Relaxed structures from a DFT study of gaseous Ni(CNMe); name: (methyl isocyanide)nickel

They can include metastable forms and fragments. An ion may have rearranged or come apart. Learned potentials proposed many of the starting structures.

The neutral form of Ni(CNMe) (2 C, 3 H, 1 N and 1 Ni atoms, singlet), relaxed in ωB97X-D3(BJ):
7
pbc="F F F"
Ni -1.652 -0.407 -2.796
C -0.789 -0.196 -1.333
N -0.198 -0.051 -0.332
C 0.519 0.128 0.877
H -0.049 0.769 1.555
H 1.484 0.595 0.672
H 0.686 -0.838 1.357

The cation of Ni(CNMe) (2 C, 3 H, 1 N and 1 Ni atoms, charge +1, doublet), relaxed in ωB97X-D3(BJ):
7
pbc="F F F"
Ni -1.72 -0.43 -2.928
C -0.76 -0.19 -1.295
N -0.184 -0.046 -0.314
C 0.536 0.134 0.913
H -0.059 0.762 1.574
H 1.488 0.613 0.687
H 0.7 -0.844 1.363

The anion of Ni(CNMe) (2 C, 3 H, 1 N and 1 Ni atoms, charge -1, doublet), relaxed in ωB97X-D3(BJ):
7
pbc="F F F"
Ni -1.619 -0.144 -2.571
C -0.625 0.415 -1.245
N 0.068 0.769 -0.295
C 0.461 -0.097 0.806
H 0.1 0.32 1.752
H 1.553 -0.15 0.864
H 0.062 -1.113 0.691
